Relaxed point defects in MgSiO3 (Pbca)

Each is one defect in a periodic cell, named by the atoms that it adds and removes. Nearby atoms may have rearranged, and its site needn't be the most stable one. Unless it was free, the lattice is the bulk crystal's, which may come from another functional.

N in place of one O atom (Mg64NO191Si64, charge -1), loosely relaxed in r2SCAN:
320
Lattice="-10.3484 0 8.8111 10.3484 0 8.8111 0 18.238 0" pbc="T T T"
O -1.031 1.14 1.407
Mg 0.701 2.271 1.379
Si -1.555 8.634 1.435
O -1.565 10.259 1.409
O 0.166 12.461 1.409
Si 0.255 14.074 1.394
Si -1.039 17.757 1.431
O 0.547 17.289 1.71
O 0.86 5.539 1.933
O 1.721 14.646 1.948
O -1.734 5.538 2.446
O -0.867 14.647 2.458
O -0.557 8.168 2.699
O -2.045 17.281 2.691
O 3.13 17.286 2.7
O 1.551 1.151 3.011
O -0.179 3.358 2.979
Si -0.265 4.968 3.003
Si 1.032 8.628 2.985
O 1.023 10.255 3.003
Mg -0.707 11.377 3.049
O -2.422 12.461 2.999
O 2.751 12.46 3.001
Si -2.332 14.074 3.013
Si 2.841 14.074 3.015
Si 1.543 17.772 2.983
Mg -1.88 2.269 3.057
Mg 3.285 2.272 3.061
O -4.208 17.005 4.245
O 2.456 3.494 4.334
Mg 3.299 6.82 4.334
Mg -1.856 6.864 4.312
O -3.569 7.888 4.254
O 1.608 7.884 4.265
Mg -0.746 16 4.302
Mg 4.433 15.989 4.299
O 0.97 16.997 4.251
O -2.793 3.435 4.404
O -0.226 5.719 4.397
O 4.974 5.686 4.421
O -4.964 12.562 4.381
O 0.21 12.562 4.383
O -2.379 14.795 4.43
O 2.798 14.793 4.433
O -0.979 1.213 4.539
O 4.22 1.206 4.548
Mg -4.434 2.257 4.514
Mg -3.33 11.365 4.515
Mg 1.84 11.363 4.518
Mg 0.724 2.339 4.565
O -1.618 10.352 4.562
O 3.557 10.358 4.562
Si -6.729 0.49 5.834
Si -1.554 0.488 5.831
Si 3.638 0.47 5.834
Si 2.271 4.128 5.807
Si -2.851 4.15 5.832
O -2.77 5.768 5.816
O 2.434 5.768 5.828
Mg -4.472 6.848 5.771
Mg 0.695 6.79 5.79
Mg 5.872 6.854 5.763
O -6.205 7.984 5.815
O -1.034 7.979 5.822
O 4.148 7.983 5.814
Si -6.212 9.605 5.838
Si -1.039 9.597 5.841
Si 4.134 9.601 5.838
Si -4.919 13.287 5.798
Si 0.256 13.288 5.8
Si 5.431 13.281 5.8
O -5.011 14.9 5.811
O 0.166 14.898 5.812
O 5.347 14.891 5.813
Mg -3.296 15.985 5.764
Mg 1.882 15.991 5.769
O -6.739 17.103 5.811
O -1.575 17.096 5.809
O 3.636 17.08 5.814
O 2.063 0.907 6.112
O -3.151 0.952 6.106
O -4.625 10.078 6.114
O 0.547 10.077 6.116
O 5.723 10.08 6.113
N 0.817 3.49 6.299
O -4.349 3.591 6.335
O 6.049 3.591 6.348
O -3.453 12.714 6.353
O 1.72 12.71 6.354
O 6.898 12.707 6.353
O -6.917 3.591 6.87
O 3.476 3.582 6.851
O -6.04 12.713 6.865
O -0.867 12.713 6.864
O 4.308 12.709 6.865
O -1.808 3.592 6.96
O -0.572 0.928 7.108
O 4.635 0.947 7.101
O -5.734 0.959 7.101
O -7.212 10.078 7.105
O -2.039 10.08 7.107
O 3.133 10.076 7.103
O 8.311 10.08 7.103
Si -4.142 0.491 7.377
Si 1.031 0.505 7.364
Si 6.214 0.484 7.377
Si -0.234 4.12 7.395
Si -5.447 4.163 7.416
Si 4.912 4.164 7.405
O -5.355 5.777 7.405
O -0.199 5.767 7.422
O 5.014 5.78 7.398
Mg 3.28 6.834 7.438
Mg 8.46 6.855 7.45
O -3.62 7.982 7.404
O 1.555 7.98 7.41
O 6.735 7.985 7.402
Si -3.624 9.603 7.38
Si 1.546 9.597 7.381
Si 6.722 9.606 7.378
Si -7.505 13.287 7.42
Si -2.331 13.288 7.418
Si 2.842 13.285 7.418
Si 8.018 13.284 7.418
O -7.596 14.899 7.406
O -2.423 14.899 7.404
O 2.754 14.896 7.405
O 7.931 14.895 7.404
Mg -0.709 15.995 7.446
Mg 4.47 15.978 7.447
O -4.155 17.103 7.404
O 1.019 17.107 7.399
O 6.209 17.096 7.402
Mg -1.884 6.831 7.455
Mg -7.063 6.855 7.451
Mg -5.882 15.984 7.451
O -8.74 1.236 8.661
O -3.569 1.237 8.659
O 1.608 1.227 8.662
O 6.794 1.23 8.658
Mg -7.028 2.255 8.711
Mg -1.863 2.295 8.698
Mg 3.3 2.289 8.663
Mg 8.498 2.255 8.71
O -9.378 10.356 8.658
O -4.205 10.356 8.658
O 0.969 10.357 8.658
O 6.145 10.357 8.658
Mg -5.92 11.364 8.707
Mg -0.745 11.365 8.702
Mg 4.427 11.363 8.701
Mg 9.604 11.367 8.707
O -5.396 3.444 8.834
O 10.135 3.442 8.835
O 4.969 3.453 8.834
O -7.979 5.68 8.781
O -2.821 5.694 8.797
O 2.381 5.692 8.803
O 7.544 5.679 8.783
O -7.552 12.562 8.837
O -2.377 12.564 8.836
O 2.798 12.562 8.836
O 7.973 12.562 8.836
O -10.137 14.796 8.787
O -4.966 14.797 8.787
O 0.208 14.8 8.782
O 5.389 14.794 8.784
O -0.257 3.484 8.885
Mg 0.716 6.836 8.896
Mg -9.611 6.867 8.924
Mg -4.444 6.868 8.923
Mg 5.904 6.862 8.908
Mg -8.507 15.999 8.925
Mg -3.334 15.997 8.918
Mg 1.836 16.009 8.905
Mg 7.02 15.995 8.919
O -6.156 7.891 8.964
O -0.979 7.894 8.966
O 4.2 7.89 8.958
O 9.373 7.889 8.963
O -6.793 17.006 8.966
O -1.623 17 8.968
O 3.56 16.999 8.96
O 8.736 17.003 8.961
Mg 0.686 2.283 10.144
O -6.207 1.14 10.22
O -1.041 1.142 10.219
O 4.139 1.146 10.203
Mg -4.477 2.268 10.174
Mg 5.867 2.268 10.161
O -7.935 3.347 10.207
O -2.776 3.349 10.234
O 7.585 3.345 10.22
O 2.413 3.35 10.221
Si -8.021 4.958 10.202
Si -2.855 4.961 10.207
Si 2.323 4.962 10.209
Si 7.496 4.957 10.201
Si -1.556 8.637 10.245
Si 3.617 8.633 10.238
O -6.74 10.259 10.222
O -1.563 10.263 10.223
O 3.61 10.258 10.219
Mg -8.469 11.379 10.177
Mg -3.294 11.382 10.172
Mg 1.879 11.38 10.169
Mg 7.054 11.381 10.172
O -5.009 12.462 10.218
O 0.167 12.464 10.215
O 5.339 12.461 10.217
Si -4.92 14.075 10.205
Si 0.255 14.078 10.199
Si 5.43 14.074 10.202
Si -6.218 17.758 10.248
Si -1.044 17.762 10.24
Si 4.133 17.764 10.232
Si -6.73 8.633 10.251
O -8.318 8.165 10.523
O -3.142 8.169 10.522
O 2.032 8.166 10.52
O 7.205 8.165 10.517
O -4.629 17.283 10.521
O 0.543 17.284 10.517
O 5.72 17.288 10.511
O -4.32 5.539 10.759
O 0.861 5.54 10.77
O 6.03 5.533 10.755
O -3.455 14.648 10.76
O 1.721 14.65 10.755
O 6.895 14.646 10.758
O -6.896 5.54 11.256
O -1.73 5.535 11.274
O 3.444 5.531 11.281
O -6.042 14.647 11.271
O -0.866 14.648 11.267
O 4.308 14.648 11.268
O -5.725 8.169 11.509
O -0.557 8.168 11.514
O 4.617 8.164 11.507
O -2.039 17.281 11.511
O 3.133 17.29 11.501
O -3.616 1.137 11.81
O 1.555 1.143 11.803
O 6.727 1.143 11.804
Mg -1.888 2.267 11.848
Mg 3.285 2.268 11.84
O -5.334 3.344 11.799
O -0.175 3.347 11.817
O 5.003 3.346 11.809
Si -5.44 4.955 11.822
Si -0.264 4.958 11.823
Si 4.912 4.958 11.825
Si -4.142 8.637 11.786
Si 1.032 8.634 11.783
Si 6.204 8.634 11.783
O -4.15 10.263 11.809
O 1.024 10.26 11.808
O 6.197 10.258 11.808
O -2.421 12.463 11.809
O 2.753 12.463 11.808
Si -2.33 14.076 11.823
Si 2.841 14.076 11.82
Si -3.625 17.755 11.787
Si 1.545 17.76 11.778
Si 6.719 17.76 11.779
Mg -5.883 11.379 11.858
Mg -0.706 11.384 11.854
Mg 4.467 11.381 11.855
Mg -1.852 6.868 13.107
Mg 3.323 6.868 13.108
O -3.556 7.898 13.068
O 1.612 7.891 13.066
Mg -0.743 15.998 13.104
Mg 4.428 15.998 13.103
O -4.197 16.993 13.062
O 0.972 17.007 13.061
O -2.794 3.444 13.191
O 2.373 3.442 13.19
O -0.218 5.681 13.244
O 4.956 5.683 13.242
O -4.963 12.561 13.192
O 0.212 12.564 13.191
O -2.372 14.795 13.242
O 2.797 14.799 13.238
Mg -4.445 2.265 13.321
Mg 0.736 2.254 13.312
Mg -3.331 11.367 13.322
Mg 1.843 11.368 13.322
O -0.972 1.232 13.366
O 4.196 1.237 13.363
O -1.615 10.36 13.37
O 3.558 10.357 13.371
Si -1.551 0.487 14.646
Si -2.842 4.166 14.608
Si 2.322 4.165 14.607
O -2.753 5.78 14.623
O 2.412 5.778 14.622
Mg 0.698 6.856 14.577
O -1.029 7.985 14.625
Si -1.038 9.607 14.649
Si 0.257 13.286 14.609
O 0.168 14.899 14.622
Mg -3.291 15.978 14.578
Mg 1.881 15.982 14.575
O -1.558 17.1 14.624
O -3.134 0.955 14.923
O 2.031 0.959 14.923
O 0.55 10.08 14.924
O 0.856 3.592 15.158
O 1.723 12.713 15.163
O -1.723 3.593 15.677
O -0.863 12.711 15.675
O -0.553 0.958 15.913
Si 1.033 0.489 16.19
Si -0.259 4.165 16.23
O -0.172 5.779 16.215
O 1.556 7.984 16.215
Si 1.549 9.606 16.19
O 1.026 17.103 16.213
Mg -0.705 15.98 16.261

P in place of one O atom (Mg32O95PSi32, charge -1), loosely relaxed in r2SCAN:
160
Lattice="-5.1742 0 8.8111 5.1742 0 8.8111 0 18.238 0" pbc="T T T"
Mg 0.673 2.262 1.307
O 0.171 12.459 1.405
Si 0.256 14.072 1.381
O 0.551 17.27 1.666
O 0.862 5.55 1.959
O -0.866 14.644 2.44
O -0.551 8.176 2.699
O 1.575 1.117 2.928
O -0.202 3.344 2.921
Si 1.554 17.734 2.934
Si -0.261 4.956 3.008
Si 1.036 8.641 2.991
O 1.026 10.266 3.008
Mg -0.696 11.388 3.042
O 0.972 16.98 4.206
Mg 0.709 2.233 4.318
O 2.457 3.504 4.252
Mg -1.842 6.859 4.308
O 1.608 7.892 4.271
Mg -0.744 15.991 4.283
O -0.211 5.684 4.422
O 0.218 12.572 4.376
O -2.358 14.764 4.429
O -0.991 1.129 4.498
Mg 1.851 11.381 4.514
O -1.604 10.36 4.556
Si 2.407 4.146 5.726
Mg -3.288 15.958 5.748
Si -1.582 0.452 5.813
O -2.739 5.791 5.816
O 2.45 5.782 5.798
Mg 0.703 6.803 5.794
O -1.02 7.989 5.818
Si -1.027 9.608 5.836
Si 0.266 13.3 5.793
O 0.179 14.907 5.804
Mg 1.884 16.032 5.758
O -1.593 17.062 5.777
Si -2.821 4.171 5.856
O 2.119 0.79 6.066
O -3.177 0.935 6.067
O 0.558 10.087 6.112
O 1.729 12.713 6.348
O -3.442 12.692 6.355
P 0.772 3.086 6.538
O 3.589 3.596 6.743
O -0.852 12.713 6.858
O -2.032 10.088 7.099
O 3.145 10.088 7.102
O -0.712 0.845 7.176
O -1.957 3.694 7.171
Si 1 0.616 7.324
Si -4.136 0.46 7.358
Mg 3.297 6.838 7.44
O -3.621 8.004 7.409
O 1.572 7.991 7.404
Si -3.621 9.623 7.375
Si 1.559 9.61 7.374
Si -2.317 13.284 7.412
Si 2.844 13.3 7.413
O -2.411 14.891 7.395
O 2.75 14.908 7.393
Mg -0.706 16.027 7.426
O -4.13 17.074 7.385
O 0.989 17.167 7.358
O -0.224 5.856 7.503
Mg -1.901 6.917 7.476
Si -0.448 4.263 7.689
O -3.579 1.202 8.648
Mg 3.274 2.279 8.64
O 1.598 1.158 8.724
Mg -1.905 2.234 8.739
O -4.197 10.373 8.655
O 0.982 10.362 8.655
Mg -0.732 11.375 8.705
Mg 4.432 11.377 8.697
O 4.956 3.45 8.804
O -2.789 5.742 8.84
O 2.376 5.713 8.804
O -2.365 12.564 8.831
O 2.804 12.573 8.831
O -4.956 14.774 8.766
O 0.222 14.825 8.774
Mg -4.436 6.872 8.937
Mg -3.33 15.983 8.903
Mg 1.811 16.098 8.856
O 3.578 16.997 8.925
Mg 0.752 6.924 8.951
O 4.204 7.896 8.961
O -0.964 7.957 8.97
O -1.628 16.98 8.974
O -0.433 3.623 9.16
O -1.033 1.129 10.222
O 4.136 1.14 10.182
Mg 0.688 2.276 10.186
O -2.83 3.341 10.235
O 2.401 3.359 10.207
Si -2.842 4.953 10.226
Si 2.323 4.973 10.21
Si 3.627 8.642 10.242
O -1.557 10.287 10.239
O 3.617 10.265 10.213
Mg -3.287 11.393 10.173
Mg 1.888 11.394 10.165
O 0.176 12.476 10.201
Si 0.267 14.093 10.186
Si -1.034 17.744 10.235
Si 4.137 17.757 10.205
Si -1.55 8.664 10.264
O -3.132 8.189 10.538
O 2.036 8.176 10.515
O 0.551 17.272 10.504
O -3.454 14.645 10.747
O 0.878 5.56 10.792
O 1.717 14.647 10.771
O -1.713 5.526 11.285
O 3.447 5.541 11.276
O -0.865 14.645 11.256
O -0.545 8.183 11.519
O -2.031 17.263 11.5
O 3.137 17.269 11.463
O 1.564 1.133 11.807
Mg -1.839 2.248 11.844
Mg 3.279 2.247 11.842
Si -0.248 4.952 11.839
Si 1.043 8.645 11.789
O 1.033 10.268 11.803
O -2.417 12.465 11.805
O 2.762 12.454 11.794
Si -2.333 14.079 11.815
Si 2.846 14.069 11.812
Si 1.559 17.749 11.764
O -0.108 3.344 11.875
Mg -0.699 11.395 11.851
O 0.995 16.968 13.031
Mg -1.852 6.859 13.112
O 1.631 7.907 13.069
Mg -0.715 15.953 13.083
O -0.199 5.708 13.242
O 0.223 12.549 13.191
O -2.376 14.791 13.235
O -0.919 1.179 13.337
O 2.496 3.407 13.277
Mg 1.86 11.371 13.315
Mg 0.781 2.242 13.372
O -1.612 10.363 13.367
Si -1.492 0.415 14.614
Mg 0.712 6.86 14.578
O -1.018 7.993 14.623
Si -1.033 9.611 14.646
Si 0.268 13.267 14.611
O 0.189 14.872 14.611
O -1.473 17.028 14.595
O 0.554 10.091 14.92
O 0.862 3.603 15.101
O -0.864 12.709 15.673
O -0.536 0.921 15.894
Si -0.211 4.176 16.199
O -0.13 5.794 16.222
Mg -0.695 15.962 16.238

P in place of one O atom (Mg32O95PSi32, charge +1), loosely relaxed in r2SCAN:
160
Lattice="-5.1742 0 8.8111 5.1742 0 8.8111 0 18.238 0" pbc="T T T"
Mg 0.733 2.213 1.284
O 0.165 12.463 1.413
Si 0.257 14.077 1.38
O 0.568 17.229 1.643
O 0.911 5.5 2.109
O -0.861 14.652 2.447
O -0.589 8.139 2.749
O 1.655 1.064 2.858
O -0.131 3.191 2.902
Si 1.598 17.674 2.887
Si -0.201 4.773 3.039
Si 1.005 8.629 3.004
O 1.005 10.245 3.032
Mg -0.708 11.397 3.052
O 0.995 17.006 4.201
Mg -1.927 6.917 4.299
O 1.556 7.822 4.266
Mg -0.735 15.986 4.281
O -0.987 1.053 4.442
Mg 0.802 1.912 4.359
O 0.204 12.561 4.382
O -2.368 14.794 4.42
Mg 1.848 11.394 4.514
O -1.619 10.34 4.557
O -0.041 5.202 4.666
P 0.329 3.816 5.705
Si 2.471 4.24 5.678
Mg -3.293 15.956 5.747
Mg 1.886 15.97 5.745
Si -1.565 0.442 5.791
O -2.741 5.774 5.796
O 2.516 5.861 5.804
O -1.01 7.955 5.788
Si -1.032 9.598 5.834
Si 0.252 13.284 5.798
O 0.173 14.898 5.801
O -1.564 17.064 5.827
Si -2.943 4.162 5.87
Mg 0.775 6.93 5.896
O 2.021 0.976 6.042
O -3.145 0.946 6.066
O 0.552 10.054 6.125
O -3.455 12.704 6.345
O 1.716 12.7 6.351
O 3.383 3.628 6.906
O -0.868 12.706 6.862
O -0.558 0.996 7.031
O -2.031 10.052 7.103
O 3.141 10.106 7.125
O -2.089 3.721 7.226
Si -4.145 0.467 7.335
Si 1.026 0.503 7.33
O -3.638 8.006 7.408
Si -3.632 9.634 7.378
Si 1.558 9.633 7.402
Si -2.335 13.278 7.412
Si 2.838 13.283 7.412
O -2.422 14.889 7.392
O 2.744 14.895 7.384
Mg -0.704 15.961 7.427
O -4.159 17.088 7.361
O 1.019 17.124 7.372
Mg 3.32 6.892 7.492
Mg -1.913 6.983 7.521
O 1.585 8.005 7.459
Si -0.568 4.342 7.603
O -0.241 5.918 7.58
O -3.558 1.202 8.617
O 1.605 1.288 8.591
Mg -1.857 2.198 8.698
Mg 3.338 2.246 8.7
O -4.202 10.362 8.67
O 0.971 10.37 8.679
Mg -0.743 11.383 8.723
Mg 4.431 11.383 8.715
O 4.973 3.438 8.819
O -2.382 12.558 8.83
O 2.798 12.571 8.836
O -4.964 14.782 8.765
O 0.211 14.8 8.774
O -0.216 3.46 8.862
O -2.817 5.769 8.88
O 2.45 5.751 8.91
Mg -4.434 6.929 8.946
Mg -3.329 15.981 8.878
Mg 1.843 15.991 8.893
O -1.61 17.016 8.914
O 3.557 16.996 8.915
Mg 0.783 6.962 9.042
O 4.207 7.916 9.006
O -0.964 7.968 9.009
O -0.985 1.118 10.184
O 4.161 1.102 10.175
Mg 0.741 2.262 10.163
O -2.739 3.346 10.203
O 3.608 10.267 10.247
Mg -3.299 11.401 10.182
Mg 1.882 11.409 10.183
O 0.166 12.47 10.216
Si 0.259 14.081 10.195
Si -1.002 17.727 10.2
Si 4.15 17.717 10.201
O 2.465 3.36 10.259
Si -2.817 4.959 10.253
Si 2.384 4.973 10.295
Si -1.575 8.677 10.29
Si 3.607 8.653 10.282
O -1.581 10.292 10.26
O 0.586 17.264 10.463
O -3.158 8.173 10.552
O 2.019 8.168 10.561
O -3.45 14.653 10.739
O 1.725 14.65 10.745
O 0.939 5.557 10.86
O -1.655 5.529 11.265
O -0.863 14.646 11.261
O 3.522 5.478 11.461
O -1.988 17.217 11.462
O 3.151 17.246 11.465
O -0.579 8.185 11.559
Si 1.571 17.725 11.745
O 1.572 1.115 11.774
Mg -1.797 2.234 11.784
O -0.079 3.336 11.806
Si 1.01 8.668 11.819
O 1.015 10.281 11.82
O -2.431 12.468 11.808
O 2.755 12.467 11.808
Si -2.333 14.08 11.809
Si 2.846 14.08 11.81
Mg 3.298 2.188 11.852
Si -0.221 4.945 11.869
Mg -0.712 11.409 11.863
O 0.982 16.99 13.027
O -2.571 3.493 13.088
Mg -1.801 6.945 13.097
O 1.576 7.921 13.106
Mg -0.735 15.978 13.088
O 0.207 12.568 13.189
O -2.377 14.799 13.227
O -0.959 1.202 13.321
Mg 0.769 2.2 13.326
O 2.483 3.363 13.323
O -0.205 5.684 13.278
Mg 1.852 11.396 13.327
O -1.628 10.359 13.377
Si -1.549 0.478 14.608
Mg 0.689 6.874 14.613
Si 0.25 13.284 14.608
O 0.163 14.895 14.611
O -1.571 17.098 14.601
O -1.021 8.018 14.652
Si -1.036 9.64 14.667
O 0.55 10.113 14.928
O 0.714 3.614 15.059
O -0.87 12.709 15.672
O -0.555 0.963 15.873
Si -0.298 4.183 16.231
O -0.155 5.793 16.249
Mg -0.708 15.957 16.235

P in place of one O atom (Mg32O95PSi32, charge +3), loosely relaxed in r2SCAN:
160
Lattice="-5.1742 0 8.8111 5.1742 0 8.8111 0 18.238 0" pbc="T T T"
Mg 0.739 2.18 1.32
O 0.141 12.466 1.423
Si 0.227 14.078 1.385
O 0.555 17.206 1.635
O 0.932 5.488 2.045
O -0.881 14.658 2.46
O -0.175 3.177 2.82
O -0.648 8.157 2.778
Si 1.592 17.649 2.85
O 1.625 1.057 2.866
Si -0.204 4.747 2.935
Si 0.945 8.66 2.993
O 0.985 10.263 3.014
Mg -0.731 11.419 3.055
Mg -1.936 7.018 4.249
O 0.938 17.159 4.234
O 1.496 7.86 4.261
Mg -0.774 15.979 4.286
O 0.185 12.564 4.379
O -2.405 14.798 4.42
O -1.191 1.027 4.455
Mg 0.674 1.331 4.53
Mg 1.833 11.407 4.517
O 0.069 5.038 4.588
O -1.641 10.331 4.559
O 2.249 3.78 4.666
P 0.715 3.687 5.338
O -2.716 5.807 5.728
Si -1.674 0.402 5.83
Si -2.774 4.183 5.785
O -1.012 7.977 5.79
Si -1.022 9.628 5.843
Si 0.238 13.291 5.792
O 0.157 14.909 5.782
Mg -3.33 15.935 5.754
Mg 1.869 15.97 5.764
O 2.542 6.058 5.904
Mg 0.782 7.01 5.92
O -1.615 17.039 5.855
O -3.233 0.942 6.085
O 1.984 0.952 6.084
O 0.571 10.071 6.115
O -3.471 12.698 6.339
O 1.705 12.703 6.339
O -1.577 3.679 6.803
O 3.699 3.772 6.769
O -0.879 12.718 6.86
O -0.578 0.972 7.004
O -1.994 10.087 7.129
O 3.167 10.134 7.147
Si -4.195 0.472 7.386
Si 0.997 0.465 7.38
Si -0.141 4.28 7.414
O -0.095 5.888 7.445
O -3.562 8.035 7.442
Si -3.591 9.672 7.404
Si 1.571 9.69 7.408
Si -2.354 13.273 7.407
Si 2.821 13.283 7.411
O -2.458 14.88 7.382
O 2.723 14.894 7.371
Mg -0.729 15.92 7.426
O -4.201 17.099 7.398
O 0.991 17.097 7.391
Mg -1.854 6.901 7.478
O 1.607 8.061 7.477
Mg 3.328 6.953 7.599
O -3.541 1.25 8.613
O 1.617 1.271 8.603
Mg -1.786 2.227 8.61
Mg 3.366 2.227 8.732
O -4.21 10.365 8.689
O 0.954 10.39 8.687
Mg -0.756 11.408 8.722
Mg 4.419 11.407 8.727
O -0.093 3.471 8.78
O -2.818 5.676 8.783
O -2.4 12.561 8.83
O 2.773 12.582 8.839
O -5 14.773 8.766
O 0.183 14.775 8.773
O 4.965 3.482 8.93
Mg -3.351 15.938 8.869
Mg 1.827 15.943 8.901
O -1.641 16.985 8.896
O 3.525 16.984 8.909
O 2.355 5.771 8.999
Mg -4.363 7.01 9.002
Mg 0.785 7.03 8.991
O -0.997 7.89 9.02
O 4.222 7.924 9.056
O -0.986 1.087 10.122
Mg 0.746 2.216 10.141
O 4.162 1.074 10.179
O -2.698 3.315 10.209
Si -2.811 4.926 10.185
O -1.603 10.268 10.244
Mg -3.314 11.426 10.185
Mg 1.861 11.435 10.189
O 0.135 12.464 10.238
Si 0.232 14.076 10.202
Si -1.005 17.689 10.162
Si 4.126 17.688 10.195
O 2.431 3.362 10.27
Si -1.621 8.663 10.263
Si 3.565 8.675 10.297
O 3.571 10.28 10.255
Si 2.351 4.969 10.376
O 0.574 17.234 10.446
O -3.208 8.151 10.549
O 1.975 8.164 10.572
O 1.703 14.649 10.742
O -3.472 14.658 10.729
O 0.967 5.51 11.142
O -1.657 5.508 11.217
O -0.883 14.655 11.27
O 3.537 5.507 11.465
O -1.994 17.233 11.452
O 3.138 17.227 11.467
O -0.648 8.161 11.568
O 1.538 1.091 11.733
Mg -1.83 2.063 11.696
Si 1.556 17.695 11.73
Mg 3.271 2.183 11.814
O -0.218 3.229 11.788
Si -0.309 4.815 11.835
Si 0.953 8.664 11.821
O 0.978 10.265 11.84
O -2.449 12.476 11.818
O 2.727 12.469 11.813
Si -2.359 14.091 11.806
Si 2.82 14.082 11.813
Mg -0.731 11.421 11.864
O 0.952 17.009 13.032
Mg -1.831 7.278 13.09
O 1.466 7.844 13.091
Mg -0.747 15.962 13.09
O 2.35 3.398 13.207
O 0.176 12.562 13.197
O -2.431 14.848 13.204
Mg 0.804 2.081 13.323
Mg 1.837 11.412 13.335
O -1.045 1.304 13.386
O -0.589 5.28 13.436
O -1.638 10.329 13.383
Si -1.894 4.713 14.344
Si 0.231 13.279 14.614
O 0.13 14.892 14.614
O -1.581 17.119 14.597
Si -1.577 0.488 14.654
Mg 0.767 6.976 14.747
O -0.954 8.055 14.683
Si -0.999 9.692 14.696
O 0.593 10.129 14.94
O 1.048 3.652 15.354
O -0.884 12.703 15.682
O -0.605 0.993 15.929
Mg -0.731 15.942 16.241
O -0.098 5.864 16.297
Si -0.076 4.243 16.368

P in place of one O atom (Mg32O95PSi32, atomic moments summing to 0.5 μB), loosely relaxed in r2SCAN:
160
Lattice="-5.1742 0 8.8111 5.1742 0 8.8111 0 18.238 0" pbc="T T T"
Mg 0.685 2.255 1.303
O 0.167 12.461 1.406
Si 0.256 14.072 1.383
O 0.549 17.246 1.664
O 0.87 5.535 1.98
O -0.866 14.647 2.444
O -0.557 8.163 2.715
O 1.611 1.085 2.887
O -0.176 3.315 2.938
Si 1.571 17.699 2.915
Si -0.247 4.929 3.029
Si 1.029 8.642 2.99
O 1.019 10.264 3.005
Mg -0.703 11.386 3.044
O 0.985 16.989 4.213
Mg 0.737 2.098 4.282
O 2.486 3.489 4.26
Mg -1.835 6.853 4.317
O 1.612 7.899 4.27
Mg -0.737 15.975 4.278
O 0.214 12.566 4.373
O -2.371 14.778 4.419
O -0.995 1.095 4.458
O -0.19 5.644 4.458
Mg 1.847 11.373 4.513
O -1.608 10.36 4.561
Si 2.457 4.216 5.687
Mg -3.291 15.952 5.748
Mg 1.891 15.971 5.75
Si -1.564 0.437 5.791
O -2.745 5.783 5.83
O 2.498 5.835 5.775
Mg 0.726 6.846 5.794
O -1.015 7.988 5.82
Si -1.025 9.612 5.84
Si 0.259 13.282 5.793
O 0.176 14.894 5.803
O -1.572 17.053 5.798
Si -2.873 4.17 5.87
O -3.145 0.936 6.08
O 2.056 0.88 6.085
O 0.562 10.086 6.111
P 0.598 3.349 6.24
O 1.724 12.701 6.346
O -3.449 12.696 6.352
O 3.494 3.605 6.818
O -0.861 12.704 6.856
O -0.595 0.891 7.082
O -2.025 10.082 7.11
O 3.152 10.095 7.114
O -2.009 3.696 7.2
Si 1.018 0.474 7.34
Si -4.138 0.46 7.35
O -3.626 8.008 7.415
O 1.58 7.996 7.406
Si -3.62 9.63 7.38
Si 1.564 9.618 7.376
Si -2.325 13.274 7.413
Si 2.844 13.277 7.41
O -2.419 14.884 7.393
O 2.754 14.888 7.392
Mg -0.705 15.964 7.432
O -4.144 17.078 7.375
O 1.023 17.089 7.399
O -0.239 5.892 7.545
Mg 3.31 6.867 7.452
Mg -1.902 6.965 7.49
Si -0.531 4.325 7.727
O -3.581 1.2 8.642
O 1.56 1.299 8.599
Mg -1.906 2.222 8.748
Mg 3.311 2.265 8.675
O -4.197 10.37 8.664
O 0.98 10.357 8.66
Mg -0.74 11.36 8.712
Mg 4.431 11.368 8.707
O 4.957 3.441 8.812
O -2.773 5.742 8.849
O 2.383 5.711 8.81
O -2.367 12.559 8.834
O 2.801 12.561 8.832
O -4.962 14.783 8.771
O 0.212 14.786 8.774
Mg -4.431 6.884 8.949
Mg -3.328 15.976 8.89
Mg 1.847 15.981 8.904
O -1.615 16.994 8.941
O 3.556 17.003 8.925
Mg 0.775 6.963 8.978
O 4.205 7.893 8.978
O -0.958 7.969 8.988
O -0.378 3.567 9.111
O -1.016 1.117 10.207
O 4.137 1.125 10.184
Mg 0.702 2.27 10.193
O -2.805 3.342 10.232
O 2.414 3.352 10.216
Si -2.839 4.958 10.238
Si 2.337 4.97 10.218
O 3.614 10.259 10.227
Mg -3.292 11.394 10.18
Mg 1.886 11.383 10.172
O 0.173 12.456 10.215
Si 0.258 14.067 10.193
Si -1.022 17.73 10.22
Si 4.137 17.739 10.211
Si 3.622 8.638 10.258
Si -1.555 8.668 10.28
O -1.565 10.286 10.256
O -3.137 8.178 10.539
O 2.027 8.167 10.52
O 0.567 17.272 10.485
O -3.452 14.647 10.747
O 1.723 14.642 10.745
O 0.89 5.551 10.798
O -1.698 5.519 11.285
O 3.461 5.516 11.301
O -0.863 14.639 11.259
O -0.555 8.174 11.543
O -2.015 17.233 11.481
O 3.137 17.258 11.471
O 1.561 1.129 11.793
Mg -1.825 2.246 11.817
Mg 3.278 2.252 11.849
Si -0.236 4.953 11.848
Si 1.041 8.64 11.802
O 1.03 10.261 11.816
O -2.422 12.461 11.807
O 2.757 12.455 11.797
Si -2.332 14.071 11.812
Si 2.844 14.067 11.808
Si 1.559 17.742 11.76
O -0.103 3.342 11.86
Mg -0.702 11.392 11.859
O 0.983 16.985 13.036
Mg -1.81 6.927 13.091
O 1.634 7.893 13.075
Mg -0.727 15.964 13.089
O 0.221 12.56 13.187
O -2.371 14.787 13.231
O -0.957 1.198 13.341
O 2.485 3.387 13.306
O -0.194 5.7 13.254
Mg 1.855 11.373 13.323
Mg 0.766 2.233 13.359
O -1.611 10.366 13.375
Si -1.532 0.446 14.622
Mg 0.715 6.87 14.59
O -1.001 8.008 14.634
Si 0.261 13.273 14.608
O 0.174 14.883 14.614
O -1.534 17.063 14.601
Si -1.023 9.628 14.657
O 0.564 10.105 14.922
O 0.798 3.6 15.09
O -0.864 12.702 15.669
O -0.545 0.937 15.886
Si -0.25 4.178 16.215
O -0.139 5.79 16.234
Mg -0.702 15.959 16.24
